Relaxed point defects in MgZn2Te3 (Cc)

Each is one defect in a periodic cell, named by the atoms that it adds and removes. Nearby atoms may have rearranged, and its site needn't be the most stable one. Unless it was free, the lattice is the bulk crystal's, which may come from another functional.

Rh in place of one Mg atom (Mg7RhTe24Zn16, charge +3), relaxed in HSE06:
48
Lattice="-6.297 6.5934 7.1425 -6.297 -6.5934 7.1425 8.8901 6.5934 7.1543" pbc="T T T"
Mg -1.226 -1.064 3.602
Zn -1.219 3.239 3.644
Te -2.56 1.162 4.447
Te 1.249 3.219 4.511
Zn -2.511 5.409 7.039
Rh -6.198 -5.46 7.086
Zn -2.507 -3.264 7.065
Zn -6.24 -1.053 7.111
Zn -6.237 3.211 7.097
Mg -2.426 1.117 7.214
Zn 1.288 3.301 7.187
Zn 5.041 5.552 7.157
Te 7.737 5.679 7.872
Te -3.777 -1.18 7.971
Te -0.037 5.452 7.953
Te 0.219 1.074 8.129
Te -3.797 3.378 8.058
Te 3.817 3.388 8.112
Mg -3.753 -1.118 10.724
Zn -7.508 1.083 10.673
Zn -3.759 3.325 10.715
Mg 0.006 5.48 10.7
Zn -0.066 1.085 10.761
Zn 3.874 3.425 10.767
Zn -3.818 7.681 10.8
Zn 3.827 7.701 10.787
Te -8.714 -1.107 11.534
Te -5.027 1.18 11.518
Te -1.3 7.771 11.492
Te -8.826 3.203 11.56
Te -1.262 3.222 11.649
Te 2.604 5.516 11.649
Te 2.484 9.806 11.636
Te -1.143 -1.109 11.677
Te 2.512 1.215 11.729
Te -4.938 5.483 11.652
Mg -5.011 1.124 14.254
Zn -1.25 3.187 14.274
Zn -4.987 5.445 14.311
Mg -1.24 7.701 14.259
Te -10.134 1.079 15.144
Te 1.422 3.12 15.134
Te -2.453 5.377 15.146
Te -6.34 3.348 15.202
Te 1.374 7.676 15.193
Te -2.411 1.08 15.279
Zn -6.295 3.318 17.85
Mg -2.456 5.418 17.902

Rh in place of one Mg atom (Mg7RhTe24Zn16, charge +2, atomic moments summing to 0.7 μB), loosely relaxed in HSE06:
48
Lattice="-6.297 6.5934 7.1425 -6.297 -6.5934 7.1425 8.8901 6.5934 7.1543" pbc="T T T"
Mg -1.224 -1.091 3.539
Zn -1.213 3.29 3.576
Te -2.515 1.175 4.401
Te 1.247 3.234 4.512
Zn -2.545 -3.294 7.094
Zn -6.244 -1.022 7.117
Zn -6.246 3.177 7.104
Zn -2.555 5.459 7.077
Rh -6.305 -5.47 7.163
Mg -2.4 1.124 7.17
Zn 1.284 3.305 7.189
Zn 5.117 5.513 7.166
Te -3.764 -1.151 7.966
Te -0.049 5.456 7.956
Te 0.219 1.074 8.148
Te -3.785 3.358 8.05
Te 3.807 3.394 8.122
Mg -3.739 -1.114 10.719
Zn -7.53 1.092 10.693
Zn -3.751 3.32 10.709
Mg 0.025 5.487 10.705
Zn 3.869 7.7 10.738
Zn -0.018 1.084 10.798
Zn 3.845 3.391 10.793
Zn -3.844 7.686 10.762
Te -5.034 1.177 11.525
Te -1.32 7.766 11.496
Te -8.73 -1.101 11.568
Te -8.837 3.218 11.585
Te -1.254 3.229 11.646
Te -4.942 5.48 11.649
Te 2.63 5.542 11.642
Te 2.509 9.779 11.625
Te -1.132 -1.119 11.673
Te 2.533 1.213 11.791
Mg -4.979 1.119 14.268
Zn -1.177 3.213 14.282
Zn -4.991 5.441 14.311
Mg -1.261 7.701 14.269
Te 1.481 12.104 14.986
Te -10.195 1.093 15.133
Te 1.47 3.278 15.104
Te -2.36 1.074 15.234
Te -6.348 3.339 15.197
Te -2.461 5.365 15.16
Te 1.359 7.675 15.204
Zn -6.281 3.303 17.849
Mg -2.477 5.443 17.929

Rh in place of one Mg atom (Mg7RhTe24Zn16, charge +1), loosely relaxed in HSE06:
48
Lattice="-6.297 6.5934 7.1425 -6.297 -6.5934 7.1425 8.8901 6.5934 7.1543" pbc="T T T"
Mg -1.213 -1.12 3.488
Te -2.474 1.176 4.364
Te 1.247 3.237 4.511
Zn -2.603 -3.339 7.113
Zn -6.219 -0.932 7.092
Mg -2.35 1.123 7.14
Zn -6.219 3.092 7.084
Zn -2.609 5.504 7.096
Zn 1.288 3.308 7.192
Zn 5.183 5.475 7.17
Te -0.072 5.46 7.949
Te -3.743 -1.125 7.956
Te -3.76 3.331 8.042
Te 3.8 3.397 8.147
Te 0.235 1.073 8.179
Zn -7.496 -3.268 10.658
Mg -3.733 -1.109 10.713
Zn -7.55 1.095 10.714
Zn -3.745 3.318 10.704
Mg 0.034 5.495 10.701
Zn -3.867 7.688 10.684
Zn 3.908 7.694 10.684
Zn 0.055 1.089 10.848
Zn 3.816 3.34 10.837
Te -5.04 1.177 11.532
Te -1.34 7.765 11.484
Te -8.739 -1.103 11.585
Te -8.844 3.23 11.6
Te -1.246 3.233 11.645
Te -4.942 5.481 11.645
Te 2.652 5.563 11.616
Te 2.532 9.754 11.599
Te -1.124 -1.121 11.666
Te 2.554 1.201 11.931
Mg -4.963 1.117 14.282
Zn -1.11 3.249 14.292
Zn -4.99 5.437 14.312
Mg -1.294 7.704 14.259
Rh 2.354 1.117 14.476
Te 1.53 11.929 14.961
Te -10.341 1.092 15.078
Te 1.519 3.457 15.078
Te -2.316 1.073 15.187
Te -6.37 3.334 15.187
Te -2.469 5.363 15.184
Te 1.324 7.68 15.214
Zn -6.269 3.296 17.84
Mg -2.497 5.479 17.964

Rh in place of one Mg atom (Mg7RhTe24Zn16, atomic moments summing to 2.3 μB), relaxed in HSE06:
48
Lattice="-6.297 6.5934 7.1425 -6.297 -6.5934 7.1425 8.8901 6.5934 7.1543" pbc="T T T"
Mg -1.236 -1.101 3.547
Te -2.537 1.178 4.41
Te 1.243 3.209 4.489
Rh -6.27 -5.472 7.12
Zn -2.523 5.504 7.126
Zn -6.303 -1.121 7.152
Mg -2.474 1.122 7.164
Zn 1.302 3.263 7.154
Zn 5.131 5.509 7.169
Te 7.667 5.51 7.938
Te -3.786 -1.18 7.96
Te -0.007 5.416 7.965
Te 0.137 1.079 8.098
Te -3.803 3.38 8.054
Te 3.806 3.388 8.079
Zn -7.536 -3.284 10.688
Mg -3.743 -1.126 10.714
Zn -7.551 1.094 10.701
Zn -3.748 3.335 10.715
Zn 3.841 3.33 10.741
Mg 0.041 5.469 10.719
Zn -3.774 7.688 10.69
Zn 3.842 7.688 10.743
Zn 0.063 1.097 10.759
Te -5.039 1.176 11.533
Te -1.265 7.766 11.531
Te -8.73 -1.1 11.613
Te 2.562 1.183 11.637
Te -8.841 3.225 11.61
Te -1.257 3.21 11.646
Te -4.937 5.507 11.643
Te 2.529 9.804 11.644
Te -1.139 -1.086 11.655
Te 2.648 5.504 11.652
Mg -4.997 1.118 14.286
Zn -8.818 3.249 14.272
Zn -1.167 3.232 14.306
Zn -4.988 5.481 14.3
Mg -1.218 7.706 14.287
Zn 2.584 9.873 14.304
Te -2.473 5.39 15.134
Te -10.076 1.084 15.164
Te -2.391 1.079 15.229
Te 1.356 3.279 15.175
Te -6.316 3.371 15.203
Te 1.396 7.677 15.206
Zn -6.26 3.33 17.865
Mg -2.461 5.473 17.891

Rh in place of one Mg atom (Mg7RhTe24Zn16, charge -1, atomic moments summing to 1.6 μB), relaxed in HSE06:
48
Lattice="-6.297 6.5934 7.1425 -6.297 -6.5934 7.1425 8.8901 6.5934 7.1543" pbc="T T T"
Mg -1.233 -1.132 3.501
Te -2.499 1.185 4.366
Te 1.247 3.215 4.48
Zn -6.283 -1.054 7.137
Mg -2.449 1.127 7.126
Zn -6.286 3.201 7.132
Zn 1.296 3.264 7.146
Zn 5.172 5.455 7.163
Zn -2.559 5.57 7.167
Te -3.763 -1.164 7.948
Te -3.782 3.371 8.044
Te -0.008 5.427 7.961
Te 0.138 1.078 8.102
Te 3.782 3.381 8.089
Zn -7.533 -3.229 10.643
Zn -3.774 7.691 10.632
Mg -3.735 -1.124 10.702
Zn -7.574 1.104 10.728
Zn -3.738 3.332 10.706
Mg 0.058 5.474 10.717
Zn 3.876 7.685 10.694
Zn 0.139 1.097 10.779
Zn 3.802 3.27 10.772
Te -5.04 1.175 11.535
Te -1.267 7.765 11.53
Te -8.747 -1.088 11.644
Te -1.128 -1.089 11.639
Te -8.856 3.232 11.636
Te -1.243 3.211 11.637
Te -4.935 5.506 11.633
Te 2.672 5.518 11.631
Te 2.557 9.79 11.616
Te 2.561 1.184 11.768
Mg -4.959 1.115 14.292
Zn -8.856 3.192 14.306
Zn -1.113 3.277 14.309
Zn -4.993 5.477 14.293
Mg -1.237 7.709 14.286
Rh 2.409 1.104 14.444
Te -10.195 1.089 15.144
Te -2.489 5.395 15.148
Te 1.384 11.943 15.063
Te -2.336 1.077 15.186
Te -6.316 3.357 15.194
Te 1.385 3.417 15.16
Te 1.373 7.672 15.222
Zn -6.243 3.321 17.858
Mg -2.49 5.531 17.919

Rh in place of one Mg atom (Mg7RhTe24Zn16, charge -2, atomic moments summing to 0.8 μB), relaxed in HSE06:
48
Lattice="-6.297 6.5934 7.1425 -6.297 -6.5934 7.1425 8.8901 6.5934 7.1543" pbc="T T T"
Mg -1.252 -1.128 3.443
Te -2.516 1.178 4.373
Te 1.234 3.197 4.451
Mg -2.515 1.123 7.132
Zn 1.297 3.23 7.115
Zn 5.154 5.426 7.182
Zn -2.498 5.575 7.179
Rh -6.31 -5.492 7.338
Te -3.789 -1.197 7.942
Te 7.647 5.484 7.874
Te -3.802 3.401 8.036
Te 0.047 5.409 7.96
Te 0.086 1.084 8.096
Te 3.76 3.346 8.09
Zn -7.565 -3.238 10.579
Zn -3.734 7.692 10.598
Mg -3.746 -1.135 10.691
Zn -7.589 1.104 10.719
Zn -3.747 3.346 10.695
Mg 0.072 5.461 10.721
Zn 3.856 7.682 10.701
Zn 0.155 1.106 10.791
Zn 3.777 3.222 10.786
Te -5.044 1.176 11.527
Te -1.235 7.767 11.54
Te -8.742 -1.097 11.642
Te -1.146 -1.087 11.637
Te -8.858 3.239 11.63
Te -1.264 3.217 11.641
Te -4.949 5.525 11.614
Te 2.676 5.497 11.647
Te 2.567 9.808 11.638
Te 2.537 1.183 11.842
Mg -4.948 1.12 14.286
Zn -8.802 3.188 14.312
Zn -1.135 3.303 14.333
Zn 2.541 5.44 14.329
Zn -4.995 5.518 14.276
Mg -1.201 7.709 14.298
Zn 2.538 9.89 14.334
Te -10.089 1.086 15.129
Te 1.35 3.278 15.116
Te -2.347 1.076 15.19
Te -6.268 3.38 15.195
Te -2.512 5.432 15.159
Te 1.401 7.668 15.221
Zn -6.224 3.341 17.863
Mg -2.503 5.572 17.945

Rh in place of one Mg atom (Mg7RhTe24Zn16, charge -3), loosely relaxed in HSE06:
48
Lattice="-6.297 6.5934 7.1425 -6.297 -6.5934 7.1425 8.8901 6.5934 7.1543" pbc="T T T"
Mg -1.253 -1.139 3.467
Te -2.518 1.178 4.378
Te 1.234 3.203 4.437
Mg -2.539 1.121 7.128
Zn 1.316 3.248 7.083
Rh -6.281 -5.5 7.192
Zn 5.234 5.455 7.188
Zn -2.525 5.624 7.227
Te 7.707 5.575 7.919
Te -3.785 -1.208 7.954
Te 0.085 1.092 8.03
Te 3.789 3.375 8.036
Te 0.053 5.411 7.97
Te -3.804 3.406 8.053
Zn -7.588 -3.209 10.576
Zn -3.69 7.692 10.617
Mg -3.714 -1.139 10.703
Zn -7.587 1.105 10.748
Zn 0.203 1.12 10.72
Zn 3.789 3.194 10.725
Zn -3.724 3.345 10.709
Mg 0.103 5.447 10.734
Zn 3.847 7.67 10.724
Te -5.028 1.169 11.547
Te -1.105 -1.059 11.632
Te -1.234 3.201 11.648
Te -4.939 5.521 11.618
Te -1.178 7.766 11.565
Te -8.755 -1.081 11.687
Te -8.866 3.229 11.666
Te 2.699 5.466 11.669
Te 2.594 9.826 11.663
Te 2.553 1.184 11.786
Mg -4.933 1.121 14.31
Zn -4.98 5.507 14.271
Mg -1.167 7.715 14.323
Zn -8.827 3.131 14.354
Zn -1.064 3.296 14.354
Zn 2.516 5.372 14.372
Zn 2.503 9.937 14.379
Te 1.413 3.159 15.14
Te -2.487 5.423 15.133
Te -10.191 1.082 15.176
Te -2.331 1.079 15.202
Te -6.261 3.378 15.212
Te 1.426 7.659 15.247
Zn -6.188 3.354 17.883
Mg -2.494 5.587 17.918

Ga in place of one Mg atom (GaMg7Te24Zn16, charge -1), relaxed in r2SCAN+rVV10:
48
Lattice="-6.297 6.5934 7.1425 -6.297 -6.5934 7.1425 8.8901 6.5934 7.1543" pbc="T T T"
Mg -1.283 -1.078 3.586
Te -2.555 1.242 4.404
Te 1.214 3.226 4.49
Zn 1.314 3.25 7.134
Mg -2.545 1.169 7.153
Zn 5.067 5.544 7.159
Zn -2.436 5.562 7.195
Te -3.814 -1.156 7.961
Te 0.064 5.415 7.991
Te 7.555 5.493 7.998
Te 0.086 1.104 8.055
Te -3.836 3.437 8.098
Te 3.792 3.406 8.062
Zn -7.557 -3.234 10.563
Mg -3.77 -1.106 10.715
Zn -7.562 1.104 10.738
Zn 0.021 1.149 10.703
Zn 3.812 3.361 10.726
Zn -3.754 7.721 10.731
Zn 3.829 7.716 10.742
Zn -3.764 3.381 10.751
Mg 0.058 5.483 10.752
Te -8.702 -1.09 11.642
Te -1.162 -1.041 11.648
Te -5.05 1.218 11.551
Te 2.475 1.285 11.555
Te -8.867 3.227 11.637
Te -1.247 7.802 11.561
Te -1.283 3.236 11.664
Te 2.661 5.541 11.694
Te -4.964 5.55 11.66
Te 2.503 9.827 11.657
Ga -11.638 -0.491 13.59
Mg -5.001 1.164 14.308
Zn -8.809 3.281 14.299
Zn -1.071 3.273 14.347
Zn -4.983 5.521 14.309
Mg -1.204 7.722 14.323
Zn 2.523 5.367 14.366
Zn 2.475 9.859 14.364
Te 1.41 3.144 15.126
Te -2.473 5.4 15.128
Te -9.979 1.136 15.245
Te -2.399 1.135 15.231
Te -6.314 3.423 15.225
Te 1.4 7.625 15.245
Zn -6.271 3.371 17.886
Mg -2.483 5.561 17.893

Ga in place of one Mg atom (GaMg15Te48Zn32, charge +1), relaxed in r2SCAN+rVV10:
96
Lattice="5.0005 0 -14.2909 -15.1871 0 -0.0118 -7.5936 13.1869 -0.0059" pbc="T T T"
Zn -2.586 5.502 -14.291
Zn -10.184 9.847 -14.301
Te -7.667 5.416 -13.478
Te -0.06 5.372 -13.473
Te -11.503 12.003 -13.491
Te -3.823 12.1 -13.518
Te -7.665 1.086 -13.411
Te 0.007 1.083 -13.356
Te -11.44 3.307 -13.421
Te -3.928 3.394 -13.375
Te -11.359 7.644 -13.374
Te -3.763 7.713 -13.367
Te -15.284 9.978 -13.381
Te -7.679 10.017 -13.371
Zn -7.682 1.087 -10.706
Zn -0.057 1.085 -10.706
Zn -11.414 3.301 -10.711
Zn -3.851 3.338 -10.717
Mg -7.632 5.478 -10.717
Mg -0.055 5.452 -10.711
Zn -11.425 7.666 -10.719
Zn -3.835 7.699 -10.712
Zn -15.217 9.921 -10.723
Zn -7.64 9.941 -10.714
Mg -11.449 12.052 -10.731
Mg -3.83 12.084 -10.709
Te -5.162 1.183 -9.936
Te 2.45 1.183 -9.892
Te -8.924 7.786 -9.909
Te -1.33 7.778 -9.908
Te -8.94 3.207 -9.801
Te -1.367 3.188 -9.789
Te -12.614 5.475 -9.819
Te -5.018 5.516 -9.796
Te -12.735 9.776 -9.812
Te -5.148 9.816 -9.814
Te -16.412 12.086 -9.8
Te -8.836 12.102 -9.787
Mg -5.092 1.128 -7.157
Zn -12.682 5.477 -7.151
Mg -16.483 7.721 -7.163
Mg -8.893 7.724 -7.152
Zn -12.682 9.841 -7.16
Zn -5.09 9.859 -7.15
Mg -12.685 1.124 -7.141
Zn -8.876 3.258 -7.138
Zn -1.302 3.258 -7.136
Zn -5.089 5.51 -7.147
Zn -16.47 12.089 -7.143
Zn -8.89 12.095 -7.14
Te -10.177 5.404 -6.343
Te -2.586 5.411 -6.336
Te -13.964 11.997 -6.346
Te -6.39 12.009 -6.315
Te -10.066 1.083 -6.237
Te -2.467 1.085 -6.189
Te -14.007 3.375 -6.211
Te -6.39 3.398 -6.232
Te -13.866 7.665 -6.243
Te -6.275 7.687 -6.232
Te -17.792 9.988 -6.248
Te -10.202 9.99 -6.235
Zn -10.116 1.087 -3.6
Zn -6.347 3.338 -3.583
Zn -13.911 3.375 -3.564
Mg -10.133 5.478 -3.589
Mg -2.555 5.479 -3.587
Zn -13.922 7.704 -3.601
Zn -6.326 7.672 -3.59
Zn -17.721 9.926 -3.605
Zn -10.139 9.922 -3.595
Mg -6.337 12.04 -3.562
Mg -13.943 12.059 -3.591
Zn -2.577 1.086 -3.547
Te -7.625 1.187 -2.762
Te -11.428 7.782 -2.764
Te -3.832 7.788 -2.758
Te -0.04 1.197 -2.655
Te -11.435 3.193 -2.676
Te -3.852 3.205 -2.665
Te -15.123 5.521 -2.673
Te -15.243 9.793 -2.664
Te -7.653 9.784 -2.675
Te -18.91 12.104 -2.681
Te -11.321 12.089 -2.653
Te -7.521 5.508 -2.649
Zn -19.003 12.063 -0.055
Ga -15.18 1.138 -0.02
Mg -7.612 1.13 -0.009
Zn -3.801 3.212 -0.033
Zn -11.406 3.28 -0.046
Zn -15.141 5.501 -0.047
Mg -18.98 7.702 -0.019
Mg -11.385 7.741 -0.01
Zn -7.55 9.854 -0.045
Zn -11.393 12.128 -0.019

Ga in place of one Mg atom (GaMg15Te48Zn32, atomic moments summing to 0.7 μB), relaxed in r2SCAN+rVV10:
96
Lattice="5.0005 0 -14.2909 -15.1871 0 -0.0118 -7.5936 13.1869 -0.0059" pbc="T T T"
Ga -10.179 1.139 -14.262
Zn -2.586 5.514 -14.291
Mg -13.983 7.726 -14.304
Mg -6.39 7.717 -14.298
Zn -10.177 9.83 -14.301
Zn -6.393 12.084 -14.297
Te -7.678 5.399 -13.486
Te -0.087 5.417 -13.478
Te -11.456 11.988 -13.487
Te -3.886 11.972 -13.49
Te -7.51 1.079 -13.368
Te 0.02 1.079 -13.367
Te -11.518 3.43 -13.378
Te -3.885 3.404 -13.373
Te -11.368 7.67 -13.374
Te -3.776 7.678 -13.365
Te -15.292 9.994 -13.384
Te -7.698 9.976 -13.374
Zn -7.627 1.09 -10.717
Zn -0.043 1.089 -10.716
Zn -11.437 3.335 -10.727
Zn -3.832 3.341 -10.72
Mg -7.64 5.465 -10.729
Mg -0.046 5.467 -10.721
Zn -11.432 7.678 -10.727
Zn -3.838 7.689 -10.719
Zn -15.224 9.931 -10.732
Zn -7.633 9.929 -10.722
Mg -11.435 12.057 -10.729
Mg -3.844 12.061 -10.732
Te -5.122 1.191 -9.9
Te 2.462 1.185 -9.901
Te -8.927 7.779 -9.912
Te -1.333 7.783 -9.908
Te -8.947 3.195 -9.814
Te -1.348 3.198 -9.796
Te -12.619 5.504 -9.796
Te -5.024 5.509 -9.797
Te -12.739 9.788 -9.81
Te -5.147 9.794 -9.8
Te -16.414 12.1 -9.811
Te -8.82 12.098 -9.793
Mg -12.69 1.127 -7.153
Zn -8.887 3.255 -7.16
Mg -16.483 7.722 -7.161
Mg -8.891 7.721 -7.154
Zn -12.682 9.845 -7.158
Zn -16.482 12.092 -7.16
Mg -5.093 1.128 -7.141
Zn -1.292 3.257 -7.143
Zn -12.686 5.496 -7.149
Zn -5.09 5.503 -7.148
Zn -5.09 9.85 -7.149
Zn -8.886 12.092 -7.144
Te -10.179 5.406 -6.341
Te -2.586 5.41 -6.332
Te -13.977 11.998 -6.346
Te -6.383 12.002 -6.326
Te -10.07 1.083 -6.229
Te -2.471 1.084 -6.211
Te -13.998 3.39 -6.226
Te -6.405 3.397 -6.232
Te -13.867 7.676 -6.227
Te -6.274 7.679 -6.221
Te -17.792 9.986 -6.239
Te -10.2 9.985 -6.231
Zn -10.135 1.09 -3.58
Zn -2.544 1.094 -3.559
Zn -13.929 3.338 -3.573
Zn -6.343 3.341 -3.579
Mg -10.142 5.467 -3.584
Mg -2.551 5.467 -3.575
Zn -13.933 7.682 -3.579
Zn -6.34 7.688 -3.573
Zn -17.726 9.93 -3.587
Zn -10.137 9.931 -3.577
Mg -13.943 12.057 -3.587
Mg -6.344 12.06 -3.569
Te -7.632 1.189 -2.764
Te -11.429 7.781 -2.766
Te -3.835 7.784 -2.76
Te -0.034 1.191 -2.739
Te -11.444 3.195 -2.657
Te -3.858 3.2 -2.652
Te -15.121 5.504 -2.656
Te -15.243 9.788 -2.662
Te -7.651 9.793 -2.657
Te -18.913 12.1 -2.661
Te -11.326 12.099 -2.653
Te -7.527 5.51 -2.649
Mg -7.599 1.127 -0.004
Zn -11.365 3.263 -0.009
Zn -3.812 3.258 -0.003
Zn -15.178 5.5 -0.013
Zn -7.584 9.837 -0.009
Zn -18.953 12.079 -0.016

Ga in place of one Mg atom (GaMg7Te24Zn16, charge -1), relaxed in HSE06:
48
Lattice="-6.297 6.5934 7.1425 -6.297 -6.5934 7.1425 8.8901 6.5934 7.1543" pbc="T T T"
Mg -1.281 -1.076 3.59
Te -2.559 1.236 4.407
Te 1.214 3.238 4.483
Mg -2.546 1.167 7.15
Zn 1.313 3.253 7.132
Zn -2.514 -3.306 7.153
Zn 5.064 5.543 7.154
Zn -2.427 5.562 7.197
Te -3.817 -1.148 7.966
Te 0.074 5.42 8.002
Te 7.551 5.486 8.008
Te 0.073 1.108 8.056
Te -3.83 3.437 8.083
Te 3.796 3.401 8.062
Zn -7.563 -3.23 10.562
Mg -3.767 -1.103 10.716
Zn -7.566 1.103 10.737
Zn 0.018 1.153 10.708
Zn -3.764 3.374 10.741
Zn 3.813 3.358 10.727
Zn -3.75 7.723 10.743
Zn 3.82 7.721 10.746
Mg 0.062 5.484 10.754
Te 2.481 1.271 11.549
Te -8.72 -1.088 11.645
Te -1.162 -1.046 11.638
Te -5.049 1.207 11.559
Te -8.862 3.236 11.632
Te -1.238 7.788 11.573
Te -1.283 3.248 11.667
Te -4.964 5.544 11.658
Te 2.657 5.538 11.688
Te 2.508 9.846 11.658
Ga -11.645 -0.48 13.593
Mg -4.998 1.16 14.309
Zn -4.983 5.522 14.313
Mg -1.205 7.72 14.324
Zn -1.065 3.279 14.353
Zn 2.515 5.366 14.363
Zn 2.479 9.856 14.364
Te 1.422 3.132 15.123
Te -2.472 5.405 15.125
Te -2.404 1.137 15.232
Te -6.31 3.415 15.218
Te 1.39 7.627 15.243
Te -9.976 1.135 15.254
Zn -6.269 3.361 17.88
Mg -2.482 5.561 17.884

Ga in place of one Mg atom (GaMg7Te24Zn16, atomic moments summing to 0.7 μB), relaxed in HSE06:
48
Lattice="-6.297 6.5934 7.1425 -6.297 -6.5934 7.1425 8.8901 6.5934 7.1543" pbc="T T T"
Mg -1.251 -1.123 3.568
Te -2.544 1.174 4.397
Te 1.238 3.204 4.482
Zn -6.284 -1.101 7.136
Mg -2.51 1.12 7.146
Zn 1.306 3.24 7.143
Zn -2.466 5.484 7.143
Zn 5.074 5.49 7.144
Ga -6.263 -5.45 7.172
Te -3.782 -1.195 7.961
Te 0.033 5.396 7.972
Te 7.577 5.411 7.968
Te 0.093 1.083 8.067
Te -3.802 3.388 8.055
Te 3.795 3.369 8.069
Zn -7.559 -3.265 10.716
Mg -3.754 -1.131 10.711
Zn -7.537 1.094 10.716
Zn 0.039 1.095 10.721
Zn -3.754 3.337 10.713
Zn 3.843 3.329 10.726
Mg 0.049 5.47 10.722
Zn -3.735 7.686 10.732
Zn 3.841 7.687 10.723
Te -5.031 1.177 11.54
Te 2.544 1.178 11.549
Te -8.733 -1.083 11.636
Te -1.148 -1.087 11.638
Te -8.849 3.208 11.624
Te -1.262 3.212 11.632
Te -4.942 5.509 11.637
Te 2.655 5.502 11.644
Te -1.227 7.772 11.555
Te 2.541 9.806 11.634
Mg -5.006 1.119 14.29
Zn -8.766 3.259 14.279
Zn -1.235 3.257 14.283
Zn -4.996 5.508 14.293
Mg -1.181 7.714 14.302
Zn 2.598 9.859 14.288
Te -2.49 5.423 15.117
Te -9.907 1.078 15.227
Te -2.404 1.079 15.215
Te -6.284 3.389 15.208
Te 1.245 3.41 15.214
Te 1.426 7.675 15.22
Zn -6.25 3.336 17.863
Mg -2.45 5.47 17.866

Bi in place of one Mg atom (BiMg7Te24Zn16, charge +3), relaxed in r2SCAN+rVV10:
48
Lattice="-6.297 6.5934 7.1425 -6.297 -6.5934 7.1425 8.8901 6.5934 7.1543" pbc="T T T"
Mg -1.243 -1.13 3.68
Zn -1.234 3.314 3.686
Te -2.546 1.183 4.382
Te 1.254 3.215 4.506
Zn -6.193 -1.017 7.08
Zn -6.207 3.15 7.062
Zn -2.46 5.391 7.104
Zn 4.995 5.505 7.114
Bi -6.287 -5.477 7.205
Mg -2.46 1.136 7.15
Zn 1.296 3.256 7.153
Te 0.016 5.412 7.945
Te -3.758 -1.175 7.963
Te 0.155 1.084 8.099
Te -3.803 3.38 8.078
Te 3.783 3.374 8.087
Mg -3.755 -1.113 10.719
Zn -7.515 1.082 10.717
Zn -0.074 1.087 10.726
Zn -3.762 3.334 10.736
Zn 3.887 3.429 10.724
Mg 0.029 5.458 10.695
Zn 3.854 7.685 10.708
Zn -3.774 7.687 10.844
Te 2.532 1.197 11.44
Te -5.036 1.192 11.517
Te -1.229 7.781 11.491
Te -8.722 -1.078 11.615
Te -8.852 3.163 11.622
Te -1.273 3.219 11.637
Te 2.643 5.532 11.624
Te 2.517 9.764 11.61
Te -1.143 -1.105 11.65
Te -4.925 5.499 11.656
Zn -8.749 3.341 14.248
Mg -1.232 7.724 14.247
Mg -4.995 1.125 14.269
Zn -1.302 3.26 14.261
Zn -5 5.496 14.299
Te -2.503 5.434 15.119
Te -2.38 1.085 15.218
Te -6.291 3.381 15.208
Te 1.38 7.661 15.214
Te 1.222 11.808 15.156
Te -9.782 1.078 15.287
Te 1.217 3.563 15.269
Zn -6.272 3.344 17.849
Mg -2.431 5.386 17.863

Bi in place of one Mg atom (BiMg7Te24Zn16, charge -1), loosely relaxed in r2SCAN+rVV10:
48
Lattice="-6.297 6.5934 7.1425 -6.297 -6.5934 7.1425 8.8901 6.5934 7.1543" pbc="T T T"
Mg -1.324 -1.184 3.501
Zn -1.385 3.321 3.643
Te -2.592 1.133 4.404
Te 1.16 3.179 4.48
Zn -5.675 -2.127 6.72
Bi -5.991 -4.758 7.035
Mg -2.601 1.21 7.142
Zn 1.298 3.186 7.132
Zn -2.478 5.435 7.216
Zn 5.089 5.428 7.168
Te 3.797 3.29 7.949
Te 7.523 5.431 7.949
Te -3.634 -1.177 8.015
Te 0.031 5.321 8.006
Te 0.003 1.097 8.051
Te -3.909 3.43 8.1
Zn -7.601 1.117 10.634
Zn 3.828 3.339 10.573
Zn -0.081 1.076 10.698
Zn -3.805 3.331 10.738
Zn 3.808 7.716 10.722
Mg -3.814 -1.142 10.754
Mg 0.012 5.433 10.762
Zn -3.723 7.68 10.842
Te 2.488 1.169 11.283
Te 2.658 5.485 11.543
Te -1.191 -1.112 11.644
Te -5.096 1.176 11.56
Te -5.001 5.516 11.645
Te -1.205 7.762 11.618
Te -8.77 -1.045 11.739
Te -8.906 3.175 11.668
Te -1.326 3.188 11.673
Te 2.509 9.777 11.718
Mg -5.041 1.055 14.301
Zn -1.401 3.206 14.335
Zn -8.593 3.312 14.331
Zn -5.021 5.574 14.289
Mg -1.003 7.659 14.379
Zn 2.399 9.831 14.436
Te -2.557 5.466 15.118
Te -2.457 0.999 15.225
Te -6.146 3.396 15.241
Te 1.578 7.525 15.217
Te -9.605 1.117 15.38
Te 0.907 3.794 15.393
Zn -6.244 3.33 17.888
Mg -2.46 5.393 17.884

Bi in place of one Mg atom (BiMg7Te24Zn16, charge -3), loosely relaxed in r2SCAN+rVV10:
48
Lattice="-6.297 6.5934 7.1425 -6.297 -6.5934 7.1425 8.8901 6.5934 7.1543" pbc="T T T"
Zn 1.598 0.989 2.902
Mg -1.299 -1.166 3.52
Te -2.544 1.188 4.354
Te 1.166 3.139 4.389
Zn -3.503 -3.713 6.958
Zn 1.324 3.142 7.047
Mg -2.61 1.082 7.103
Zn 4.965 5.48 7.111
Zn -6.332 3.345 7.189
Zn -2.59 5.63 7.213
Te -3.845 -1.269 7.916
Te 0.117 5.279 7.886
Te 7.419 5.396 7.929
Te 0.003 1.081 7.993
Te 3.753 3.33 8.03
Te -3.807 3.403 8.086
Te -2.378 7.798 8.735
Zn -7.624 -3.19 10.587
Zn -0.093 1.147 10.638
Mg -3.78 -1.201 10.67
Zn 3.745 3.268 10.674
Zn -3.794 3.357 10.732
Mg 0.044 5.57 10.67
Zn 3.833 7.698 10.721
Zn -7.497 1.094 10.785
Te 2.337 1.243 11.521
Te -1.18 -1.088 11.599
Te -4.993 1.153 11.603
Te -8.929 3.162 11.603
Te -1.308 3.298 11.627
Te 2.664 5.501 11.637
Te -8.739 -1.05 11.67
Te -4.997 5.508 11.668
Te 2.682 9.891 11.686
Te -0.95 7.871 11.776
Zn -1.228 3.314 14.319
Zn 2.503 5.398 14.316
Mg -5.085 1.177 14.387
Zn -4.863 5.572 14.354
Mg -0.986 7.783 14.43
Bi -11.39 0.738 14.534
Te 1.224 3.274 15.127
Te -2.441 1.109 15.206
Te -6.149 3.549 15.241
Te -2.388 5.528 15.155
Te 1.578 7.674 15.313
Zn -6.075 3.365 17.865
Mg -2.48 5.657 17.921
